Relaxed crystal structures

Ba9Ni (P1), relaxed in PBEsol:
{"group": "P1", "cell": {"a": 9.911, "b": 10.675, "c": 11.7, "alpha": 73, "beta": 64.76, "gamma": 76.44}, "sites": [["Ni", "1a", 0.9987, 0.0013, 0.0018], ["Ni", "1a", 0.8893, 0.1047, 0.1733], ["Ba", "1a", 0.2625, -0.0007, 0.0247], ["Ba", "1a", 0.7153, 0.0111, 0.0131], ["Ba", "1a", 0.8634, 0.8541, 0.3331], ["Ba", "1a", 0.9355, 0.3324, 0.9782], ["Ba", "1a", 0.0724, 0.7055, 0.9969], ["Ba", "1a", 0.1331, 0.0891, 0.6984], ["Ba", "1a", 0.0224, 0.1872, 0.3315], ["Ba", "1a", 0.5553, 0.198, 0.3193], ["Ba", "1a", 0.4032, 0.3563, 0.9912], ["Ba", "1a", 0.5828, 0.6576, 0.0099], ["Ba", "1a", 0.3622, 0.8521, 0.3645], ["Ba", "1a", 0.6324, 0.1056, 0.6635], ["Ba", "1a", 0.96, 0.7655, 0.6748], ["Ba", "1a", 0.4789, 0.7615, 0.6825], ["Ba", "1a", 0.2014, 0.5271, 0.3336], ["Ba", "1a", 0.7072, 0.5235, 0.3276], ["Ba", "1a", 0.8038, 0.4323, 0.6602], ["Ba", "1a", 0.3173, 0.4489, 0.6525]]}
